Relaxed crystal structures

Zr2AsPo2 (R-3m), relaxed in r2SCAN+rVV10:
{"group": "R-3m", "cell": {"a": 3.94, "c": 30.537}, "sites": [["Zr", "6c", 0, 0, 0.3819], ["As", "3a", 0, 0, 0], ["Po", "6c", 0, 0, 0.2208]]}

TiGePo (P4/nmm), relaxed in r2SCAN+rVV10:
{"group": "P4/nmm", "origin": 2, "cell": {"a": 3.668, "c": 10.041}, "sites": [["Ge", "2a", 0.75, 0.25, 0], ["Ti", "2c", 0.25, 0.25, 0.2003], ["Po", "2c", 0.25, 0.25, 0.6618]]}

TiSiPo (P4/nmm), relaxed in r2SCAN+rVV10:
{"group": "P4/nmm", "origin": 2, "cell": {"a": 3.579, "c": 10.141}, "sites": [["Si", "2a", 0.75, 0.25, 0], ["Ti", "2c", 0.25, 0.25, 0.1945], ["Po", "2c", 0.25, 0.25, 0.6635]]}

TiGaPo (P4/nmm), relaxed in r2SCAN+rVV10:
{"group": "P4/nmm", "origin": 2, "cell": {"a": 3.781, "c": 8.798}, "sites": [["Ga", "2a", 0.75, 0.25, 0], ["Ti", "2c", 0.25, 0.25, 0.235], ["Po", "2c", 0.25, 0.25, 0.6441]]}

ScAsPo (P4/nmm), relaxed in r2SCAN+rVV10:
{"group": "P4/nmm", "origin": 2, "cell": {"a": 3.812, "c": 10.396}, "sites": [["As", "2a", 0.75, 0.25, 0], ["Sc", "2c", 0.25, 0.25, 0.206], ["Po", "2c", 0.25, 0.25, 0.654]]}

TiSnPo (P4/nmm), relaxed in r2SCAN+rVV10:
{"group": "P4/nmm", "origin": 2, "cell": {"a": 4.065, "c": 8.507}, "sites": [["Sn", "2a", 0.75, 0.25, 0], ["Ti", "2c", 0.25, 0.25, 0.2547], ["Po", "2c", 0.25, 0.25, 0.6224]]}

TiGePo (P4/nmm), relaxed in r2SCAN:
{"group": "P4/nmm", "origin": 2, "cell": {"a": 3.678, "c": 10.34}, "sites": [["Ge", "2a", 0.75, 0.25, 0], ["Ti", "2c", 0.25, 0.25, 0.195], ["Po", "2c", 0.25, 0.25, 0.6697]]}

TiGePo (I4/mmm), relaxed in r2SCAN+rVV10:
{"group": "I4/mmm", "cell": {"a": 3.668, "c": 20.318}, "sites": [["Ge", "4c", 0, 0.5, 0], ["Ti", "4e", 0, 0, 0.0963], ["Po", "4e", 0, 0, 0.3317]]}

TiGePo (R-3m), relaxed in r2SCAN+rVV10:
{"group": "R-3m", "cell": {"a": 3.752, "c": 34.377}, "sites": [["Ge", "6c", 0, 0, 0.3144], ["Ti", "6c", 0, 0, 0.3978], ["Po", "6c", 0, 0, 0.1177]]}
